Relaxed structures from a DFT study of SiI3 adsorbed on Si-terminated HfSi(210) (axes b < c < a)

They can include metastable forms and reference structures, such as a clean host or a free molecule. Learned potentials proposed many of the starting structures, and made any amorphous part.

A slab (Hf24I3Si25), relaxed in rev-vdW-DF2 with the first 20 atoms held:
52
Lattice="11.48 0 0 -4.7718 9.3161 0 0 0 22.5" pbc="T T F"
Si 0.788 1.233 6
Si 4.815 4.577 6
Si -1.598 5.891 6
Si 2.429 9.235 6
Hf 9.566 1.217 6.156
Hf 3.223 2.393 6.156
Hf 7.18 5.875 6.156
Hf 0.837 7.051 6.156
Hf 6.514 2.595 6.669
Hf 0.172 3.771 6.669
Hf 4.129 7.253 6.669
Hf -2.214 8.428 6.669
Si 4.923 0.411 6.825
Si 8.95 3.754 6.825
Si 2.537 5.069 6.825
Si 6.564 8.412 6.825
Si 2.329 3.303 8.543
Si 7.395 4.618 8.543
Si -0.057 7.961 8.543
Si 5.009 9.276 8.543
Hf 0.75 1.113 8.742
Hf 2.306 9.276 8.741
Hf 4.694 4.611 8.752
Hf -1.651 5.777 8.76
Hf 4.029 1.341 9.235
Hf 9.178 2.48 9.239
Hf 1.643 6.007 9.232
Hf 6.802 7.139 9.232
Si 4.073 7.184 9.343
Si 6.456 2.518 9.404
Si 0.071 3.782 9.372
Si -2.309 8.431 9.397
Si -0.114 2.103 11.211
Hf 2.265 3.366 11.172
Hf 7.376 4.545 11.179
Hf -0.13 8.017 11.187
Hf 5.028 9.169 11.171
Si -2.517 6.749 11.346
Si 2.589 7.987 11.304
Si 4.967 3.325 11.355
Hf 4.364 5.899 11.612
Hf 1.546 0.115 11.778
Hf 6.716 1.213 11.809
Hf -0.77 4.775 11.766
Si 3.952 1.23 12.031
Si 9.072 2.53 12
Si 1.65 5.895 12.032
Si 6.666 7.141 12.014
Si 9.562 2.196 14.344
I 0.551 0.679 14.502
I 6.817 0.997 14.638
I -0.903 4.807 14.662

A slab (Hf24I3Si25), relaxed in rev-vdW-DF2 with the first 20 atoms held:
52
Lattice="11.48 0 0 -4.7718 9.3161 0 0 0 22.5" pbc="T T F"
Si 0.788 1.233 6
Si 4.815 4.577 6
Si -1.598 5.891 6
Si 2.429 9.235 6
Hf 9.566 1.217 6.156
Hf 3.223 2.393 6.156
Hf 7.18 5.875 6.156
Hf 0.837 7.051 6.156
Hf 6.514 2.595 6.669
Hf 0.172 3.771 6.669
Hf 4.129 7.253 6.669
Hf -2.214 8.428 6.669
Si 4.923 0.411 6.825
Si 8.95 3.754 6.825
Si 2.537 5.069 6.825
Si 6.564 8.412 6.825
Si 2.329 3.303 8.543
Si 7.395 4.618 8.543
Si -0.057 7.961 8.543
Si 5.009 9.276 8.543
Hf 2.305 9.271 8.739
Hf 0.742 1.116 8.764
Hf 4.697 4.601 8.754
Hf -1.638 5.773 8.763
Hf 4.031 1.346 9.226
Hf 9.194 2.479 9.235
Hf 1.642 6.001 9.231
Hf 6.789 7.138 9.218
Si 4.071 7.174 9.345
Si 6.47 2.512 9.412
Si 0.08 3.771 9.391
Si -2.317 8.431 9.387
Hf 2.268 3.34 11.183
Hf 7.39 4.527 11.185
Hf -0.139 8.002 11.182
Hf 5.027 9.186 11.183
Si 4.98 3.33 11.343
Si -2.554 6.723 11.26
Si 2.593 7.974 11.29
Si -0.114 2.085 11.357
Hf 4.365 5.893 11.614
Hf 1.607 0.084 11.764
Hf -0.798 4.77 11.773
Hf 6.746 1.221 11.869
Si 3.98 1.255 11.998
Si 9.09 2.517 12.004
Si 1.654 5.863 12.023
Si 6.662 7.151 12.009
Si -0.921 7.674 13.638
I 6.743 1.08 14.645
I -1.386 5.224 14.622
I -3.035 8.98 14.682

A slab (Hf24I3Si25), relaxed in rev-vdW-DF2 with the first 20 atoms held:
52
Lattice="11.48 0 0 -4.7718 9.3161 0 0 0 22.5" pbc="T T F"
Si 0.788 1.233 6
Si 4.815 4.577 6
Si -1.598 5.891 6
Si 2.429 9.235 6
Hf 9.566 1.217 6.156
Hf 3.223 2.393 6.156
Hf 7.18 5.875 6.156
Hf 0.837 7.051 6.156
Hf 6.514 2.595 6.669
Hf 0.172 3.771 6.669
Hf 4.129 7.253 6.669
Hf -2.214 8.428 6.669
Si 4.923 0.411 6.825
Si 8.95 3.754 6.825
Si 2.537 5.069 6.825
Si 6.564 8.412 6.825
Si 2.329 3.303 8.543
Si 7.395 4.618 8.543
Si -0.057 7.961 8.543
Si 5.009 9.276 8.543
Hf 4.691 4.636 8.735
Hf 2.307 9.275 8.731
Hf 0.734 1.111 8.751
Hf -1.65 5.768 8.768
Hf 4.028 1.339 9.206
Hf 9.187 2.48 9.235
Hf 1.643 5.991 9.239
Hf 6.809 7.142 9.229
Si 6.462 2.53 9.332
Si 0.072 3.759 9.347
Si 4.081 7.175 9.418
Si -2.314 8.437 9.376
Si 4.921 3.301 11.155
Hf 2.229 3.363 11.175
Hf 7.362 4.505 11.242
Hf -0.141 8.021 11.172
Si 2.524 7.973 11.241
Hf 4.937 9.2 11.234
Si -0.155 2.074 11.324
Si -2.48 6.737 11.329
Hf 6.737 1.25 11.611
Hf -0.788 4.736 11.631
Hf 1.628 0.144 11.761
Hf 4.37 5.902 11.849
Si 6.734 7.241 11.927
Si 4.048 1.247 12.016
Si 9.047 2.543 12.04
Si 1.589 5.882 12.08
I 5.896 4.413 14.071
I 4.389 8.098 14.162
Si 6.992 7.247 14.32
I 1.46 0.479 14.627

A slab (Hf24I3Si25), relaxed in rev-vdW-DF2 with the first 20 atoms held:
52
Lattice="11.48 0 0 -4.7718 9.3161 0 0 0 22.5" pbc="T T F"
Si 0.788 1.233 6
Si 4.815 4.577 6
Si -1.598 5.891 6
Si 2.429 9.235 6
Hf 9.566 1.217 6.156
Hf 3.223 2.393 6.156
Hf 7.18 5.875 6.156
Hf 0.837 7.051 6.156
Hf 6.514 2.595 6.669
Hf 0.172 3.771 6.669
Hf 4.129 7.253 6.669
Hf -2.214 8.428 6.669
Si 4.923 0.411 6.825
Si 8.95 3.754 6.825
Si 2.537 5.069 6.825
Si 6.564 8.412 6.825
Si 2.329 3.303 8.543
Si 7.395 4.618 8.543
Si -0.057 7.961 8.543
Si 5.009 9.276 8.543
Hf 2.305 9.28 8.741
Hf 0.735 1.119 8.768
Hf 4.693 4.613 8.754
Hf -1.647 5.774 8.754
Hf 4.032 1.341 9.224
Hf 9.185 2.478 9.236
Hf 1.648 6.002 9.23
Hf 6.797 7.141 9.236
Si 4.071 7.186 9.346
Si 6.461 2.523 9.388
Si 0.074 3.78 9.41
Si -2.317 8.429 9.385
Hf 2.262 3.388 11.178
Hf 7.404 4.537 11.189
Hf -0.131 7.998 11.176
Hf 5.021 9.193 11.182
Si 4.998 3.38 11.342
Si -2.529 6.739 11.305
Si 2.591 7.995 11.309
Si -0.112 2.087 11.358
Hf 4.367 5.924 11.622
Hf 1.609 0.088 11.772
Hf 6.75 1.247 11.769
Si 3.957 1.328 11.914
Hf -0.796 4.76 11.873
Si 9.072 2.491 12.012
Si 1.657 5.89 12.027
Si 6.679 7.174 12.042
Si -0.394 8.948 13.588
I -1.116 4.885 14.623
I 1.97 0.001 14.746
I 6.388 1.1 14.712
